Relaxed surfaces of GeAs2Te4 (R-3m)

Miller indices refer to the conventional cell with roughly a = 4.1 Å, c = 40.1 Å. A slab's termination, or an adsorbate's site, needn't be the most stable one. Unless it was free, the lattice is the bulk crystal's, which may come from another functional.

A (0001) slab (2 As, 1 Ge and 4 Te atoms), relaxed in r2SCAN+rVV10:
7
Lattice="4.094 0 0 -2.047 3.5455 0 0 0 24.5626" pbc="T T F"
Te 0 0 7.137
As 0 2.364 8.683
Te 2.047 1.182 10.543
Ge 0 0 12.281
Te 0 2.364 14.019
As 2.047 1.182 15.879
Te 0 0 17.426
